Relaxed structures: Pnma Ni2Si(100) on Fm-3m Cu(110)

2 cells of Ni2Si(100) on 6 of Cu(110), with [001] along [001]; the film is strained by +2.4% and +2.0% in the plane and −1.9% along its normal. The learned potential PET-MAD placed the film on the substrate, for up to three pairs of terminations. DFT then relaxed up to 6 Å on each side of the interface, with the rest of the substrate held and the rest of the film rigid, and the same atoms of each slab alone.

The interface (60 Cu, 40 Ni and 20 Si atoms), relaxed in r2SCAN+rVV10:
120
Lattice="0 7.1388 0 -7.5718 0 0 0 0 38.4" pbc="T T F"
Cu -6.306 1.783 7.59
Cu -3.782 1.783 7.59
Cu -1.258 1.783 7.59
Cu -6.306 5.352 7.59
Cu -3.782 5.352 7.59
Cu -1.258 5.352 7.59
Cu -7.568 3.568 8.725
Cu -5.044 3.568 8.725
Cu -2.52 3.568 8.725
Cu -7.568 7.137 8.725
Cu -5.044 7.137 8.725
Cu -2.52 7.137 8.725
Cu -6.305 1.785 10.022
Cu -3.781 1.785 10.022
Cu -1.257 1.785 10.022
Cu -6.305 5.354 10.022
Cu -3.781 5.354 10.022
Cu -1.257 5.354 10.022
Cu -7.57 0 11.257
Cu -5.046 0 11.257
Cu -2.523 0 11.257
Cu -7.57 3.569 11.257
Cu -5.046 3.569 11.257
Cu -2.523 3.569 11.257
Cu -6.31 1.785 12.495
Cu -3.786 1.785 12.495
Cu -1.262 1.785 12.495
Cu -6.31 5.354 12.495
Cu -3.786 5.354 12.495
Cu -1.262 5.354 12.495
Cu -7.561 0.003 13.767
Cu -5.045 0.009 13.78
Cu -7.562 3.565 13.766
Cu -5.044 3.556 13.784
Cu -2.52 3.578 13.755
Cu -2.519 7.131 13.758
Cu -3.774 1.783 15.01
Cu -1.248 1.788 14.978
Cu -6.289 5.351 15.006
Cu -3.787 5.355 15.018
Cu -1.243 5.356 15.012
Cu -6.296 1.784 15.076
Cu -2.5 0.018 16.243
Cu -2.503 3.554 16.237
Cu -7.548 0.007 16.269
Cu -5.039 0.008 16.322
Cu -7.546 3.57 16.272
Cu -5.027 3.562 16.337
Cu -3.818 1.751 17.52
Cu -1.171 1.774 17.452
Cu -6.307 5.369 17.483
Cu -3.685 5.373 17.514
Cu -1.281 5.361 17.535
Cu -6.244 1.802 17.808
Cu -2.459 0.111 18.722
Cu -2.503 3.416 18.669
Cu -0.019 3.696 18.733
Cu -7.533 7.038 18.744
Cu -4.981 3.909 18.876
Cu -4.976 6.865 18.903
Ni -0.937 1.831 19.901
Ni -4.538 1.856 19.887
Ni -2.901 5.266 20.142
Ni -6.5 5.285 20.213
Si -6.517 2.888 20.735
Ni -6.527 0.589 20.928
Si -2.76 2.872 20.93
Si -0.893 6.431 20.916
Ni -2.777 0.529 21.071
Si -4.667 6.412 21.266
Ni -0.868 4.112 21.381
Ni -4.662 4.054 21.491
Ni -0.863 1.621 22.247
Ni -4.657 1.607 22.257
Ni -2.722 5.723 22.581
Ni -6.59 5.776 22.586
Ni -6.55 3.224 23.108
Ni -2.756 3.229 23.195
Si -6.557 0.887 23.347
Si -2.747 0.882 23.376
Si -4.661 4.487 23.719
Si -0.858 4.5 23.653
Ni -4.652 6.798 23.98
Ni -0.868 6.809 24.017
Ni -4.662 2.221 24.581
Ni -0.853 2.237 24.576
Ni -6.55 5.09 24.971
Ni -2.753 5.097 24.98
Ni -6.544 0.498 25.632
Ni -2.758 0.498 25.632
Si -6.544 2.829 25.777
Si -2.758 2.829 25.777
Si -4.651 6.398 26.225
Si -0.866 6.398 26.225
Ni -4.651 4.068 26.38
Ni -0.865 4.068 26.38
Ni -4.652 1.594 26.953
Ni -0.866 1.594 26.953
Ni -6.545 5.695 27.391
Ni -2.759 5.695 27.391
Si -6.543 0.921 28.123
Si -2.757 0.921 28.123
Ni -6.545 3.254 28.061
Ni -2.759 3.254 28.061
Ni -4.651 6.818 28.623
Ni -0.865 6.818 28.623
Si -4.652 4.472 28.663
Si -0.866 4.472 28.663
Ni -4.653 2.076 29.421
Ni -0.867 2.076 29.421
Ni -6.547 5.271 29.86
Ni -2.761 5.271 29.86
Ni -6.546 0.544 30.355
Ni -2.76 0.544 30.355
Si -6.546 2.905 30.48
Si -2.76 2.905 30.48
Si -4.653 6.37 30.841
Si -0.867 6.37 30.841
Ni -4.653 4.072 30.94
Ni -0.867 4.072 30.94

The strained slab of Pnma Ni2Si(100) alone (40 Ni and 20 Si atoms), relaxed in r2SCAN+rVV10:
60
Lattice="0 7.1388 0 -7.5718 0 0 0 0 24" pbc="T T F"
Ni -4.629 1.821 6.496
Ni -0.843 1.821 6.496
Ni -6.522 5.203 6.832
Ni -2.736 5.203 6.832
Si -6.522 2.901 7.23
Si -2.736 2.901 7.23
Si -4.629 6.436 7.4
Si -0.843 6.436 7.4
Ni -6.522 0.555 7.559
Ni -2.736 0.555 7.559
Ni -4.629 4.066 7.954
Ni -0.843 4.066 7.954
Ni -4.629 1.6 8.781
Ni -0.843 1.6 8.781
Ni -6.522 5.784 9.153
Ni -2.736 5.784 9.153
Ni -6.522 3.224 9.609
Ni -2.736 3.224 9.609
Si -6.522 0.893 9.899
Si -2.736 0.893 9.899
Si -4.629 4.515 10.179
Si -0.843 4.515 10.179
Ni -4.629 6.812 10.55
Ni -0.843 6.812 10.55
Ni -4.63 2.256 11.095
Ni -0.844 2.256 11.095
Ni -6.522 5.061 11.512
Ni -2.736 5.061 11.512
Ni -6.523 0.488 12.162
Ni -2.737 0.488 12.162
Si -6.523 2.819 12.307
Si -2.737 2.819 12.307
Si -4.63 6.388 12.755
Si -0.844 6.388 12.755
Ni -4.63 4.058 12.909
Ni -0.844 4.058 12.909
Ni -4.63 1.584 13.483
Ni -0.844 1.584 13.483
Ni -6.524 5.685 13.921
Ni -2.738 5.685 13.921
Ni -6.523 3.244 14.591
Ni -2.737 3.244 14.591
Si -6.521 0.911 14.653
Si -2.735 0.911 14.653
Si -4.63 4.461 15.193
Si -0.844 4.461 15.193
Ni -4.629 6.808 15.153
Ni -0.843 6.808 15.153
Ni -4.631 2.066 15.951
Ni -0.845 2.066 15.951
Ni -6.525 5.261 16.39
Ni -2.739 5.261 16.39
Ni -6.524 0.534 16.885
Ni -2.738 0.534 16.885
Si -6.525 2.894 17.009
Si -2.739 2.894 17.009
Si -4.631 6.36 17.371
Si -0.846 6.36 17.371
Ni -4.632 4.062 17.47
Ni -0.846 4.062 17.47

The interface (60 Cu, 40 Ni and 20 Si atoms), relaxed in r2SCAN+rVV10:
120
Lattice="0 7.1388 0 -7.5718 0 0 0 0 38.4" pbc="T T F"
Cu -6.306 1.783 7.41
Cu -3.782 1.783 7.41
Cu -1.258 1.783 7.41
Cu -6.306 5.352 7.41
Cu -3.782 5.352 7.41
Cu -1.258 5.352 7.41
Cu -7.568 3.568 8.545
Cu -5.044 3.568 8.545
Cu -2.52 3.568 8.545
Cu -7.568 7.137 8.545
Cu -5.044 7.137 8.545
Cu -2.52 7.137 8.545
Cu -6.305 1.785 9.843
Cu -3.781 1.785 9.843
Cu -1.257 1.785 9.843
Cu -6.305 5.354 9.843
Cu -3.781 5.354 9.843
Cu -1.257 5.354 9.843
Cu -7.57 0 11.078
Cu -5.046 0 11.078
Cu -2.523 0 11.078
Cu -7.57 3.569 11.078
Cu -5.046 3.569 11.078
Cu -2.523 3.569 11.078
Cu -6.31 1.785 12.316
Cu -3.786 1.785 12.316
Cu -1.262 1.785 12.316
Cu -6.31 5.354 12.316
Cu -3.786 5.354 12.316
Cu -1.262 5.354 12.316
Cu -0.005 0.006 13.601
Cu -5.055 3.576 13.585
Cu -2.527 3.576 13.585
Cu -0.005 3.57 13.604
Cu -5.056 7.138 13.574
Cu -2.526 7.138 13.574
Cu -3.796 1.799 14.805
Cu -3.796 5.359 14.831
Cu -6.325 1.799 14.86
Cu -1.267 1.799 14.859
Cu -6.333 5.359 14.86
Cu -1.259 5.359 14.861
Cu -5.067 0.014 16.047
Cu -2.533 0.015 16.047
Cu -5.074 3.592 16.086
Cu -2.528 3.591 16.085
Cu -0.014 0.032 16.15
Cu -0.015 3.583 16.172
Cu -3.807 1.842 17.273
Cu -6.355 1.839 17.448
Cu -1.256 1.838 17.445
Cu -3.805 5.346 17.35
Cu -6.344 5.369 17.403
Cu -1.267 5.369 17.404
Cu -5.012 0.069 18.427
Cu -2.607 0.071 18.426
Cu -5.027 3.577 18.559
Cu -2.587 3.574 18.555
Cu -0.024 0.031 18.698
Cu -0.024 3.678 18.889
Ni -5.88 5.537 19.898
Ni -1.751 5.536 19.897
Ni -5.771 1.004 20.471
Ni -1.862 1.004 20.474
Si -3.815 6.833 20.553
Si -5.778 3.296 20.684
Si -1.854 3.296 20.685
Si -0.03 6.847 21.015
Ni -3.816 4.563 21.11
Ni -0.03 4.552 21.362
Ni -3.817 2.066 21.674
Ni -0.03 2.091 21.751
Ni -5.617 6.309 22.218
Ni -2.017 6.308 22.217
Si -5.687 1.443 22.917
Si -1.947 1.443 22.918
Ni -5.694 3.798 22.886
Ni -1.941 3.798 22.886
Si -3.817 5.078 23.343
Si -0.032 5.049 23.509
Ni -3.817 0.247 23.618
Ni -0.031 0.221 23.55
Ni -3.817 2.75 24.141
Ni -0.032 2.729 24.157
Ni -5.691 5.704 24.624
Ni -1.943 5.705 24.624
Ni -5.71 1.066 25.235
Ni -1.925 1.066 25.235
Si -5.71 3.396 25.381
Si -1.925 3.396 25.381
Si -3.818 6.965 25.829
Si -0.032 6.965 25.829
Ni -3.817 4.635 25.974
Ni -0.032 4.635 25.974
Ni -3.818 2.154 26.527
Ni -0.033 2.154 26.527
Ni -5.713 6.272 27.018
Ni -1.927 6.272 27.018
Ni -5.709 3.821 27.647
Ni -1.923 3.821 27.647
Si -5.709 1.493 27.689
Si -1.923 1.493 27.689
Ni -3.818 0.234 28.272
Ni -0.032 0.234 28.272
Si -3.815 5.047 28.26
Si -0.029 5.047 28.26
Ni -3.815 2.709 28.886
Ni -0.029 2.709 28.886
Ni -5.709 5.736 29.49
Ni -1.923 5.736 29.49
Ni -5.71 1.019 29.901
Ni -1.924 1.019 29.901
Si -5.709 3.287 30.397
Si -1.923 3.287 30.397
Si -3.816 6.894 30.528
Si -0.03 6.894 30.528
Ni -3.815 4.561 30.556
Ni -0.03 4.561 30.556
Ni -3.817 2.019 31.132
Ni -0.031 2.019 31.132

The strained slab of Pnma Ni2Si(100) alone (40 Ni and 20 Si atoms), relaxed in r2SCAN+rVV10:
60
Lattice="0 7.1388 0 -7.5718 0 0 0 0 25.6" pbc="T T F"
Ni -5.714 5.638 7.222
Ni -1.928 5.638 7.222
Ni -5.714 1.055 7.827
Ni -1.928 1.055 7.827
Si -5.714 3.404 7.805
Si -1.928 3.404 7.805
Si -3.821 6.889 7.869
Si -0.035 6.889 7.869
Ni -3.821 4.622 8.444
Ni -0.035 4.622 8.445
Ni -3.821 2.193 8.888
Ni -0.035 2.193 8.888
Ni -5.713 6.351 9.479
Ni -1.928 6.351 9.479
Si -5.714 1.496 10.13
Si -1.928 1.496 10.13
Ni -5.714 3.834 10.069
Ni -1.928 3.834 10.069
Si -3.821 5.129 10.619
Si -0.035 5.129 10.619
Ni -3.821 0.298 10.792
Ni -0.035 0.298 10.792
Ni -3.821 2.791 11.335
Ni -0.035 2.79 11.335
Ni -5.714 5.725 11.847
Ni -1.928 5.725 11.847
Ni -5.715 1.105 12.436
Ni -1.929 1.105 12.436
Si -5.715 3.436 12.582
Si -1.929 3.436 12.582
Si -3.822 7.005 13.03
Si -0.036 7.005 13.03
Ni -3.821 4.674 13.175
Ni -0.035 4.674 13.175
Ni -3.822 2.193 13.728
Ni -0.036 2.193 13.728
Ni -5.717 6.311 14.219
Ni -1.931 6.311 14.219
Ni -5.713 3.861 14.848
Ni -1.927 3.861 14.848
Si -5.713 1.533 14.89
Si -1.927 1.533 14.89
Ni -3.822 0.273 15.473
Ni -0.036 0.273 15.473
Si -3.819 5.086 15.461
Si -0.033 5.086 15.461
Ni -3.819 2.748 16.087
Ni -0.033 2.748 16.087
Ni -5.713 5.775 16.691
Ni -1.927 5.775 16.691
Ni -5.714 1.058 17.103
Ni -1.928 1.058 17.103
Si -5.713 3.327 17.598
Si -1.927 3.327 17.598
Si -3.82 6.933 17.729
Si -0.034 6.933 17.729
Ni -3.819 4.601 17.757
Ni -0.034 4.601 17.757
Ni -3.821 2.058 18.333
Ni -0.035 2.058 18.333

The interface (60 Cu, 40 Ni and 20 Si atoms), relaxed in r2SCAN+rVV10:
120
Lattice="0 7.1388 0 -7.5718 0 0 0 0 38.4" pbc="T T F"
Cu -6.306 1.783 7.47
Cu -3.782 1.783 7.47
Cu -1.258 1.783 7.47
Cu -6.306 5.352 7.47
Cu -3.782 5.352 7.47
Cu -1.258 5.352 7.47
Cu -7.568 3.568 8.605
Cu -5.044 3.568 8.605
Cu -2.52 3.568 8.605
Cu -7.568 7.137 8.605
Cu -5.044 7.137 8.605
Cu -2.52 7.137 8.605
Cu -6.305 1.785 9.903
Cu -3.781 1.785 9.903
Cu -1.257 1.785 9.903
Cu -6.305 5.354 9.903
Cu -3.781 5.354 9.903
Cu -1.257 5.354 9.903
Cu -7.57 0 11.138
Cu -5.046 0 11.138
Cu -2.523 0 11.138
Cu -7.57 3.569 11.138
Cu -5.046 3.569 11.138
Cu -2.523 3.569 11.138
Cu -6.31 1.785 12.376
Cu -3.786 1.785 12.376
Cu -1.262 1.785 12.376
Cu -6.31 5.354 12.376
Cu -3.786 5.354 12.376
Cu -1.262 5.354 12.376
Cu -5.05 3.568 13.633
Cu -5.049 7.135 13.565
Cu -7.566 0.004 13.663
Cu -2.534 0.003 13.665
Cu -2.509 3.568 13.654
Cu -0.019 3.568 13.651
Cu -6.327 1.817 14.905
Cu -3.776 1.819 14.907
Cu -6.331 5.315 14.914
Cu -3.773 5.312 14.919
Cu -1.266 5.393 14.931
Cu -1.266 1.745 14.956
Cu -5.052 7.131 15.897
Cu -5.056 3.588 16.163
Cu -2.484 3.578 16.178
Cu -0.051 3.577 16.168
Cu -7.51 7.111 16.222
Cu -2.6 7.111 16.222
Cu -6.323 1.914 17.434
Cu -3.793 1.921 17.438
Cu -1.27 1.651 17.504
Cu -6.309 5.199 17.531
Cu -1.273 5.426 17.505
Cu -3.804 5.189 17.551
Cu -5.058 0.016 18.108
Cu -2.44 3.51 18.7
Cu -0.092 3.522 18.678
Cu -7.342 0.019 18.763
Cu -2.782 0.026 18.751
Cu -5.067 3.429 19.089
Si -1.29 1.266 20.034
Ni -1.295 5.749 20.045
Ni -5.089 5.84 20.028
Si -5.087 1.062 20.084
Si -6.939 4.685 20.537
Si -3.232 4.685 20.523
Ni -6.913 2.291 20.637
Ni -3.252 2.282 20.636
Ni -6.986 6.981 21.242
Ni -3.184 6.976 21.235
Ni -1.301 3.796 21.585
Ni -5.082 3.875 21.657
Ni -5.084 1.381 22.34
Ni -1.3 1.37 22.308
Si -5.085 6.19 22.402
Si -1.3 6.174 22.385
Si -6.983 2.614 22.878
Si -3.188 2.616 22.877
Ni -6.992 4.957 23.007
Ni -3.179 4.957 23.006
Ni -6.978 0.318 23.658
Ni -3.193 0.317 23.656
Ni -5.086 3.267 24.073
Ni -1.3 3.261 24.066
Ni -5.086 5.777 24.668
Ni -1.301 5.78 24.66
Si -1.3 0.965 24.849
Si -5.086 0.963 24.851
Si -6.979 4.555 25.292
Si -3.193 4.555 25.292
Ni -6.979 2.224 25.437
Ni -3.193 2.224 25.437
Ni -6.98 6.854 26.053
Ni -3.194 6.854 26.053
Ni -5.089 3.905 26.458
Ni -1.303 3.905 26.458
Ni -5.084 1.385 27.067
Ni -1.298 1.385 27.067
Si -5.084 6.2 27.279
Si -1.298 6.2 27.279
Si -6.975 2.615 27.685
Si -3.189 2.615 27.685
Ni -6.978 4.949 27.887
Ni -3.192 4.949 27.887
Ni -6.975 0.336 28.426
Ni -3.189 0.336 28.426
Ni -5.083 3.341 28.784
Ni -1.297 3.341 28.784
Ni -5.083 5.803 29.539
Ni -1.297 5.803 29.539
Ni -6.976 2.263 30.041
Ni -3.191 2.263 30.041
Si -5.083 1 30.075
Si -1.297 1 30.075
Si -6.976 4.613 30.238
Si -3.19 4.613 30.238
Ni -6.976 6.911 30.726
Ni -3.19 6.911 30.726
Ni -5.082 3.613 31.059
Ni -1.296 3.613 31.059

The strained slab of Pnma Ni2Si(100) alone (40 Ni and 20 Si atoms), relaxed in r2SCAN+rVV10:
60
Lattice="0 7.1388 0 -7.5718 0 0 0 0 24" pbc="T T F"
Si -5.092 1.015 6.592
Si -1.306 1.015 6.592
Ni -5.092 5.818 6.562
Ni -1.306 5.817 6.562
Si -6.985 4.605 6.95
Si -3.199 4.605 6.95
Ni -6.985 2.25 7.066
Ni -3.199 2.25 7.066
Ni -6.985 6.986 7.57
Ni -3.199 6.986 7.57
Ni -5.092 3.774 7.987
Ni -1.306 3.774 7.987
Ni -5.092 1.358 8.824
Ni -1.306 1.358 8.824
Si -5.092 6.163 8.83
Si -1.306 6.163 8.83
Si -6.985 2.618 9.295
Si -3.199 2.619 9.295
Ni -6.985 4.947 9.412
Ni -3.199 4.947 9.412
Ni -6.985 0.272 10.052
Ni -3.199 0.272 10.052
Ni -5.092 3.261 10.48
Ni -1.306 3.261 10.48
Ni -5.092 5.762 11.088
Ni -1.306 5.762 11.088
Si -5.092 0.947 11.273
Si -1.306 0.947 11.273
Si -6.985 4.535 11.705
Si -3.199 4.535 11.705
Ni -6.985 2.204 11.85
Ni -3.199 2.204 11.85
Ni -6.985 6.834 12.466
Ni -3.2 6.834 12.466
Ni -5.095 3.886 12.87
Ni -1.309 3.886 12.87
Ni -5.09 1.365 13.48
Ni -1.304 1.365 13.48
Si -5.09 6.18 13.691
Si -1.304 6.18 13.691
Si -6.981 2.595 14.098
Si -3.195 2.595 14.098
Ni -6.984 4.929 14.3
Ni -3.198 4.929 14.3
Ni -6.981 0.316 14.839
Ni -3.195 0.316 14.839
Ni -5.089 3.321 15.197
Ni -1.303 3.321 15.197
Ni -5.089 5.783 15.952
Ni -1.303 5.783 15.952
Si -5.089 0.98 16.488
Si -1.303 0.98 16.488
Ni -6.982 2.243 16.454
Ni -3.196 2.243 16.454
Si -6.982 4.593 16.651
Si -3.196 4.593 16.651
Ni -6.982 6.891 17.139
Ni -3.196 6.891 17.139
Ni -5.088 3.594 17.472
Ni -1.302 3.594 17.472
